Relaxed structures: amorphous Si49Ca29Al22 oxynitride with 33% N

A learned potential made each cell by melting and quenching, and DFT then relaxed it at 0 K.

A cell of the glass, with its volume free (Al9Ca12N19O39Si21), relaxed in r2SCAN+rVV10:
100
Lattice="10.6537 0 0 0 10.6537 0 0 0 10.6537" pbc="T T T"
N 10.03 7.39 0.072
O 6.5 6.363 0.215
O 1.785 8.755 0.164
O 4.067 4.481 0.38
O 8.94 4.688 0.67
O 3.978 7.051 0.735
Si 1.507 2.477 1.174
O 1.029 0.893 1.285
N 4.318 10.64 1.317
O 8.496 2.23 1.414
Si 5.771 9.78 1.36
Si 9.863 7.566 1.737
Si 9.287 3.64 1.811
N 7.207 10.56 1.807
Si 3.738 4.222 1.926
N 3.078 2.577 2.078
N 0.348 3.443 2.051
Ca 2.578 7.858 2.131
Si 4.35 1.361 2.239
Ca 6.977 5.734 2.2
O 10.335 9.07 2.208
O 5.812 2.142 2.281
Si 7.341 1.479 2.376
O 0.327 6.596 2.493
O 8.524 7.377 2.631
O 5.552 8.483 2.559
Al 0.608 10.472 2.612
N 2.675 5.309 2.788
O 5.033 4.555 2.856
Al 0.924 4.977 2.921
O 8.628 4.328 3.193
O 2.135 9.893 3.279
Ca 8.376 9.571 3.451
O 10.432 0.608 3.9
O 4.225 0.828 3.862
N 7.872 1.752 4.004
Al 3.97 5.409 4.052
Si 5.455 8.237 4.185
Ca 1.466 2.2 4.379
Si 3.186 10.303 4.446
Al 7.973 3.535 4.619
O 0.456 4.637 4.605
N 5.333 6.603 4.646
Ca 9.922 6.892 4.587
O 4.018 8.905 4.748
O 6.586 9.156 4.899
O 6.353 4.011 5.097
Al 9.215 1.106 5.235
Ca 5.88 1.698 5.305
O 0.867 8.03 5.739
N 2.491 0.393 5.759
N 3.885 4.741 5.82
Si 5.574 5.269 5.815
O 8.968 10.017 5.76
N 10.586 2.267 6.036
O 8.292 7.393 6.023
Si 10.558 4.159 6.108
N 8.751 4.206 6.262
Al 7.637 8.983 6.365
O 8.008 1.619 6.553
O 10.383 5.92 6.654
Ca 0.432 9.969 6.779
Al 8.25 5.942 6.987
Si 0.84 7.069 7.028
O 6.417 5.764 7.091
Si 3.296 0.633 7.22
O 4.864 1.13 7.192
Si 2.758 4.786 7.158
O 2.345 6.439 7.212
N 1.195 3.977 7.286
Ca 4.233 8.105 7.269
Si 8.251 2.934 7.482
O 6.328 9.041 7.626
Si 0.546 2.275 7.689
O 2.49 1.92 7.95
O 3.168 9.933 8.108
O 0.304 0.812 8.423
N 6.917 3.094 8.421
N 0.307 7.869 8.449
O 9.656 2.91 8.459
N 3.546 4.433 8.604
Al 5.774 1.731 8.668
O 8.639 6.303 8.669
N 8.517 9.174 9.039
O 4.62 6.858 9.099
Si 6.869 9.512 9.137
Ca 6.078 4.918 9.241
Si 9.292 7.723 9.191
O 6.808 0.473 9.292
Si 3.078 2.946 9.283
O 4.337 1.988 9.692
Ca 10.487 4.725 9.732
Ca 9.079 0.854 9.814
Al 3.396 5.774 10.006
Si 0.965 7.637 10.048
O 1.69 6.175 10.104
Ca 2.709 0.041 10.243
N 1.681 2.916 10.229
Si 5.313 7.38 10.533
N 5.895 8.957 10.464

A cell of the glass, with its volume free (Al10Ca13N20O40Si21), relaxed in r2SCAN+rVV10:
104
Lattice="10.9838 0 0 0 10.9838 0 0 0 10.9838" pbc="T T T"
Si 7.489 5.609 0.191
N 9.182 5.643 0.216
O 1.854 5.45 0.298
Si 1.436 7.088 0.436
Ca 7.939 1.162 0.681
O 3.899 3.722 0.673
O 0.441 10.709 0.697
Al 3.345 2.016 0.76
O 1.621 2.233 0.882
Al 5.331 6.567 1.085
N 2.42 8.29 1.063
N 10.05 2.042 1.246
O 8.241 9.226 1.291
Si 0.487 1.171 1.404
N 6.466 5.221 1.43
O 0.154 7.046 1.525
Si 9.853 6.012 1.721
O 4.639 9.635 1.836
O 7.833 3.041 2.135
Si 3.551 8.486 2.263
N 4.065 1.238 2.366
Si 9.432 3.06 2.418
Ca 5.537 3.246 2.39
Ca 0.55 9.328 2.446
N 6.85 0.201 2.547
N 10.158 4.607 2.601
N 4.424 7.079 2.585
O 8.849 6.879 2.749
Si 8.036 10.008 2.747
Si 5.204 10.894 2.802
O 1.025 0.847 2.952
O 9.561 10.363 3.178
Ca 7.51 5.006 3.359
Al 2.629 1.361 3.578
O 2.75 9.026 3.63
O 7.654 8.88 3.929
O 9.555 2.497 4.002
O 5.296 4.907 3.994
Si 4.305 6.183 3.99
Si 8.527 7.534 4.208
O 2.746 5.604 4.355
N 5.015 10.407 4.501
N 2.749 2.825 4.669
Ca 10.521 0.56 4.82
O 6.901 2.938 4.92
Ca 10.799 5.021 4.862
O 10.047 7.572 4.903
Si 3.471 9.874 4.891
O 7.511 6.618 5.037
N 2.366 0.183 5.164
Si 8.493 2.808 5.253
O 4.634 7.084 5.332
Si 2.808 4.319 5.394
O 8.906 4.282 5.775
Ca 5.75 1.26 5.956
Ca 6.367 8.6 5.958
O 8.729 1.443 6.086
Al 2.315 1.765 6.094
Ca 6.408 4.922 6.135
O 0.161 9.616 6.152
O 3.202 9.101 6.332
O 1.43 4.356 6.39
Si 10.07 8.42 6.369
O 0.623 1.64 6.607
N 4.017 4.676 6.556
O 8.555 8.699 6.701
Al 1.77 10.114 6.67
Al 3.945 6.575 6.894
N 3.555 1.957 7.473
O 10.775 7.421 7.477
O 2.439 6.932 7.696
O 6.902 0.471 7.754
Al 8.532 1.195 7.828
O 5.419 6.949 7.83
Si 4.079 3.564 7.874
O 5.729 3.402 7.965
Si 0.391 1.207 8.204
Al 1.415 4.068 8.166
N 1.768 10.982 8.34
O 8.272 2.849 8.463
Si 1.028 6.859 8.459
N 9.957 0.492 8.621
Si 3.29 0.742 8.719
O 0.379 5.361 8.744
O 4.497 10.579 8.707
O 0.718 2.654 8.938
Ca 9.14 6.481 8.984
Si 6.896 3.301 9.147
N 3.067 4.208 9.077
Al 6.063 0.288 9.268
Al 5.741 6.385 9.453
N 6.991 4.959 9.611
O 8.886 8.513 9.822
Ca 10.737 9.734 9.826
N 1.078 7.715 9.877
Ca 3.352 8.678 9.869
O 6.412 1.974 10.062
O 3.521 1.272 10.209
O 6.818 10.169 10.372
N 4.267 6.305 10.538
Si 3.33 4.896 10.63
N 6.716 7.334 10.81
Si 7.639 8.802 10.798
Ca 0.095 3.778 10.917

A cell of the glass, with its volume free (Al9Ca12N19O39Si21), relaxed in r2SCAN+rVV10:
100
Lattice="10.8358 0 0 0 10.8358 0 0 0 10.8358" pbc="T T T"
Si 0.236 2.982 0.506
O 7.36 8.054 0.478
O 4.817 8.978 0.619
Al 3.149 8.277 0.727
Si 9.465 0.634 0.788
O 10.407 6.495 1.035
O 4.44 4.584 1.11
Ca 9.569 8.462 1.116
O 0.069 10.456 1.069
O 1.433 3.715 1.384
Si 6.039 8.235 1.412
N 9.948 2.089 1.453
Ca 6.87 4.649 1.466
O 2.854 6.861 1.744
O 2.637 9.777 1.741
O 8.396 10.625 1.746
Ca 3.559 2.602 1.857
Si 4.132 5.874 2.047
N 5.588 6.74 2.156
Si 1.149 10.075 2.307
Ca 0.951 5.727 2.645
O 9.438 4.628 2.87
N 6.358 9.103 2.879
O 5.269 1.525 2.983
O 7.586 2.901 3.019
Al 9.42 2.864 2.993
O 0.556 8.742 2.999
Si 7.778 10.027 3.187
O 1.391 0.507 3.32
O 3.512 5.11 3.397
O 8.831 8.879 3.633
Ca 4.353 10.337 3.652
Si 6.624 1.837 3.798
Al 6.228 7.465 3.878
Si 8.964 5.536 4.117
O 7.486 6.195 4.051
O 10.615 2.449 4.25
N 7.57 0.492 4.276
O 10.165 6.574 4.294
Al 10.322 8.351 4.357
Si 0.597 1.096 4.674
Si 3.56 5.708 4.953
N 4.855 6.855 4.97
O 2.142 6.468 5.243
N 10.271 0.049 5.273
O 6.319 2.54 5.302
O 8.697 4.517 5.393
O 4.405 0.801 5.613
Al 8.629 0.672 5.803
O 1.744 1.153 5.847
Ca 6.326 4.938 5.84
N 3.346 9.157 5.777
N 4.008 4.419 5.896
N 6.313 8.842 5.866
Al 1.952 7.997 6.15
Si 4.768 8.177 6.071
N 0.157 8.421 6.055
Si 5.531 1.594 6.432
Al 3.056 0.045 6.524
Si 10.462 9.9 6.665
O 8.818 2.151 6.783
Si 9.059 3.752 6.789
O 6.573 0.496 7.123
Si 7.037 9.67 7.122
N 8.716 10.065 7.169
O 10.496 4.144 7.307
Si 3.967 3.829 7.409
Ca 10.75 6.388 7.571
O 4.616 7.528 7.585
N 5.132 2.57 7.742
O 7.801 4.317 7.738
Ca 0.667 2.154 7.857
O 1.907 7.628 7.861
N 0.135 10.566 8.149
O 2.689 3.122 8.17
N 3.27 0.174 8.328
O 4.312 4.978 8.531
O 6.765 9.133 8.647
Al 3.787 1.785 8.906
Si 4.832 6.481 8.854
Si 9.443 10.294 8.888
Ca 7.336 2.113 9.032
N 6.492 6.42 9.098
Si 7.653 5.191 9.213
Ca 4.585 9.35 9.17
Si 2.058 7.257 9.426
N 9.006 6.199 9.452
N 1.027 5.954 9.632
Al 7.758 7.799 9.557
O 9.275 8.82 9.582
N 8.964 0.642 10.006
N 3.695 7.07 9.961
Ca 1.57 10.776 9.965
O 0.921 2.111 10.162
O 7.292 3.994 10.244
Ca 2.763 4.342 10.252
Si 10.383 5.746 10.428
O 1.791 8.575 10.412
O 3.854 2.118 10.585
O 10.161 4.141 10.642

A cell of the glass, with its volume free (Al9Ca12N19O39Si21), relaxed in r2SCAN+rVV10:
100
Lattice="11.0472 0 0 0 11.0472 0 0 0 11.0472" pbc="T T T"
Al 8.271 9.704 0.126
Ca 0.478 1.996 0.183
N 6.892 2.113 0.24
O 10.031 6.373 0.164
Si 4.147 5.293 0.408
N 4.464 3.626 0.737
Si 8.333 1.478 0.865
N 6.615 9.613 0.857
O 9.532 2.553 1.069
Si 6.101 3.127 1.233
N 0.895 7.995 1.182
O 9.394 8.93 1.221
N 3.038 9.651 1.205
Si 10.285 7.598 1.286
Al 4.057 0.094 1.504
O 0.857 3.845 1.654
O 4.613 6.11 1.825
O 7.012 4.307 1.97
N 2.838 1.411 2.065
Si 3.799 2.79 2.173
Ca 9.625 4.522 2.155
Si 1.687 9.23 2.15
Si 6.89 10.487 2.307
N 7.96 0.758 2.388
Ca 1.878 6.048 2.361
O 5.371 2.407 2.619
O 9.729 6.896 2.663
Al 6.089 5.555 2.816
Ca 5.123 8.349 2.834
N 0.858 10.509 2.834
O 5.27 10.732 2.785
O 6.983 6.97 3.093
Si 1.274 3.532 3.198
O 2.44 8.158 3.225
N 3.034 3.853 3.251
Si 1.794 0.767 3.44
Al 8.41 7.899 3.54
O 7.474 9.456 3.478
Ca 9.726 10.782 3.582
N 0.677 2.083 3.867
O 0.734 4.83 4
Ca 7.237 2.552 4.098
N 5.492 4.831 4.404
Si 3.826 4.679 4.515
O 3.145 6.18 4.531
O 9.326 3.953 4.587
O 2.773 0.397 4.652
Si 2.842 7.819 4.786
N 9.56 8.582 4.907
O 4.222 8.598 5.028
Ca 4.749 10.817 5.072
Al 10.513 2.701 5.151
O 6.674 0.826 5.498
O 9.211 1.509 5.489
O 7.609 5.942 5.803
N 1.535 7.806 5.799
O 3.333 4.017 5.933
Si 6.27 5.043 5.937
Al 9.132 5.118 5.924
Si 10.897 7.871 5.896
Ca 1.384 5.342 6.095
O 10.418 6.288 6.105
O 6.915 3.55 6.248
Si 7.959 0.946 6.433
Si 9.07 9.134 6.479
O 0.329 3.304 6.637
O 8.594 10.605 6.927
O 7.87 8.243 7.116
N 5.219 5.399 7.25
N 10.558 8.917 7.252
O 9.225 4.061 7.505
Si 3.956 4.26 7.465
O 7.674 1.624 7.896
Al 7.632 3.358 7.852
Ca 1.694 8.838 7.922
Si 10.666 3.416 8.131
O 4.199 2.915 8.233
O 2.675 5.094 8.174
Si 8.151 7.789 8.638
O 9.216 6.56 8.733
O 10.593 2.036 8.917
Al 6.048 5.608 8.915
Ca 10.088 10.9 8.922
O 6.744 7.212 9.127
O 6.903 4.139 9.161
N 0.204 4.621 9.256
N 0.925 7 9.342
Si 1.751 5.459 9.465
Ca 5.476 1.814 9.562
Si 10.497 6.183 9.619
O 8.579 9.042 9.57
N 3.101 8.789 9.745
O 1.371 10.927 10.135
O 5.073 5.918 10.318
Ca 5.294 8.378 10.423
Si 2.789 10.239 10.576
O 4.097 0.27 10.705
Al 1.99 7.658 10.715
O 8.936 0.29 10.889
N 2.555 5.76 10.987

A cell of the glass, with its volume free (Al10Ca13N20O40Si21), relaxed in r2SCAN+rVV10:
104
Lattice="10.8928 0 0 0 10.8928 0 0 0 10.8928" pbc="T T T"
Ca 7.719 7.176 0.134
O 0.14 8.991 0.328
N 5.191 10.517 0.291
O 1.055 6.199 0.407
O 10.232 4.27 0.596
N 5.355 7.65 0.606
Ca 9.499 10.342 0.726
O 1.976 0.295 0.803
Al 1.72 9.424 0.811
O 5.935 2.166 0.903
O 4.872 4.93 0.949
Si 1.12 1.642 1.089
Si 5.723 9.252 1.221
Si 10.716 5.717 1.296
O 9.441 6.685 1.408
N 7.396 9.272 1.435
Si 5.13 6.328 1.717
O 10.602 1.226 1.766
O 1.911 2.634 2.095
Si 6.495 2.138 2.5
O 6.677 6.099 2.503
O 2.108 8.979 2.489
N 7.587 3.369 2.566
O 4.804 9.303 2.689
O 0.172 5.308 2.842
Ca 9.954 3.162 2.905
N 3.948 6.719 2.877
Si 7.872 9.86 2.912
Si 3.497 8.332 3.021
O 9.49 9.776 3.003
N 7.147 0.637 3.245
Si 7.212 4.758 3.356
O 5.167 2.438 3.485
Ca 9.568 7.267 3.636
Ca 0.506 10.639 3.665
Al 2.231 2.391 3.784
Ca 1.899 5.873 4.047
O 7.411 8.685 4.007
O 8.576 5.014 4.305
O 3.009 0.952 4.415
O 0.561 2.05 4.402
O 5.917 4.698 4.423
N 3.066 3.891 4.526
Si 4.751 3.563 4.625
Ca 4.887 10.656 4.586
O 3.335 8.467 4.684
Si 7.503 1.102 4.914
Ca 5.557 7.071 4.947
N 0.6 7.694 5.131
N 8.614 2.369 5.46
Si 1.929 8.566 5.642
Si 7.686 9.015 5.638
N 8.359 10.593 5.567
O 1.534 10.157 5.676
O 6.142 1.246 5.784
Si 8.869 4.108 5.816
Al 0.431 2.443 6.125
O 6.128 9.034 6.091
Al 2.569 0.68 6.154
N 8.585 7.699 6.193
O 4.624 3.456 6.316
Si 2.938 3.754 6.321
N 10.56 4.09 6.279
Al 10.375 7.898 6.618
Al 9.051 0.93 6.668
N 2.13 2.366 6.762
O 4.811 6.189 6.831
O 3.931 10.605 6.761
N 7.898 4.88 6.922
N 2.2 5.252 6.989
O 10.735 0.978 7.077
N 2.61 8.081 7.19
Si 0.392 5.101 7.474
Si 8.387 6.424 7.514
Ca 6.556 2.964 7.626
Si 3.352 6.51 7.553
O 10.608 9.252 7.743
Ca 6.074 10.562 7.749
N 10.278 6.45 7.783
Si 3.186 9.582 7.88
O 7.993 1.044 8.009
Si 0.323 10.669 8.253
N 1.972 10.617 8.435
Al 5.755 5.94 8.532
N 7.315 6.921 8.731
O 4.47 9.258 8.821
O 0.623 4.429 9.008
N 3.93 6.418 9.153
O 5.68 1.432 9.295
O 5.985 4.346 9.306
O 9.355 2.954 9.432
O 10.264 0.263 9.494
Al 8.867 1.318 9.459
Ca 0.722 7.706 9.598
Ca 3.378 0.926 9.945
Si 10.675 3.535 10.094
Al 4.193 7.984 10.071
O 3.66 3.008 10.354
Ca 2.667 4.876 10.542
O 0.901 2.437 10.562
O 2.67 8.545 10.602
Si 6.192 0.842 10.717
O 7.827 0.773 10.737
Al 5.222 3.599 10.694

A cell of the glass, with its volume free (Al9Ca12N19O39Si21), relaxed in r2SCAN+rVV10:
100
Lattice="10.9281 0 0 0 10.9281 0 0 0 10.9281" pbc="T T T"
O 8.949 7.983 0.015
Al 7.339 8.78 0.006
Si 9.803 2.318 0.133
O 6.126 7.517 0.146
O 6.002 1.003 0.261
Ca 6.55 3.413 0.702
O 9.166 3.647 0.742
Si 0.605 0.072 0.755
O 4.254 3.324 0.833
Si 3.37 4.686 0.924
O 2.221 0.165 0.969
Al 7.461 0.586 1.123
O 0.1 1.619 1.087
Al 3.75 10.131 1.296
N 4.12 6.129 1.403
Si 5.765 6.669 1.548
Al 2.631 7.255 1.536
Al 9.409 8.747 1.574
N 7.787 9.746 1.599
O 10.823 9.843 1.646
O 6.882 5.48 1.658
Ca 2.561 2.14 1.903
O 2.226 4.263 2.122
Ca 9.143 5.377 2.13
N 2.931 8.86 2.244
O 7.411 1.86 2.322
N 5.196 10.403 2.518
O 1.395 6.597 2.673
N 5.905 7.831 2.815
Si 6.591 9.373 2.765
O 9.593 7.663 2.934
Si 1.466 5.109 3.292
Al 4.289 8.632 3.452
Ca 0.949 8.689 3.519
O 0.001 4.529 3.584
O 3.355 1.584 3.793
Al 4.752 0.591 3.905
Si 7.481 2.01 3.929
O 3.614 7.233 4.217
O 7.856 3.62 4.25
O 5.061 4.663 4.317
N 7.243 9.568 4.396
O 5.998 1.688 4.545
O 2.561 4.891 4.534
N 8.769 1.136 4.587
Si 3.953 5.792 4.738
Ca 10.135 2.962 4.919
Ca 8.649 7.546 4.99
Al 6.596 4.452 5.144
N 4.522 9.957 5.092
Si 8.365 10.622 5.24
N 1.531 9.888 5.48
Ca 3.742 2.94 5.56
O 6.993 6.107 5.605
Si 6.107 9.636 5.741
O 9.703 9.69 5.699
Si 3.076 10.192 6.118
N 4.362 6.113 6.41
O 3.276 0.942 6.48
N 1.336 6.291 6.522
Si 0.239 9.944 6.544
O 7.261 10.593 6.549
O 6.021 8.295 6.628
O 6.307 3.756 6.732
Si 5.966 6.648 6.767
N 10.636 3.684 6.997
O 9.552 7.018 7.003
Si 2.923 5.941 7.278
Si 0.929 4.731 7.443
O 10.818 0.329 7.459
N 2.574 4.273 7.541
Si 0.163 7.091 7.472
O 0.403 8.728 7.721
O 8.223 2.287 7.821
N 3.361 9.747 7.755
Si 3.58 0.498 8.085
Si 7.075 3.524 8.137
Si 9.588 3.255 8.224
O 6.414 6.468 8.282
O 8.458 4.455 8.545
Ca 8.407 0.183 8.628
N 4.994 1.044 8.712
O 2.97 6.823 8.714
N 0.373 5.971 8.846
Al 0.603 1.121 8.883
O 2.331 1.249 8.898
Ca 8.581 6.58 9.077
Ca 5.042 8.172 9.079
Ca 3.861 3.175 9.351
O 6.148 3.566 9.411
N 10.428 2.469 9.467
Ca 1.986 9.196 9.488
N 6.783 9.839 9.594
Si 1.813 6.111 9.833
Si 5.544 0.048 9.94
O 0.344 10.725 10.096
N 2.437 4.739 10.475
O 4.254 9.97 10.535
O 8.706 1.097 10.916
O 1.759 7.391 10.887
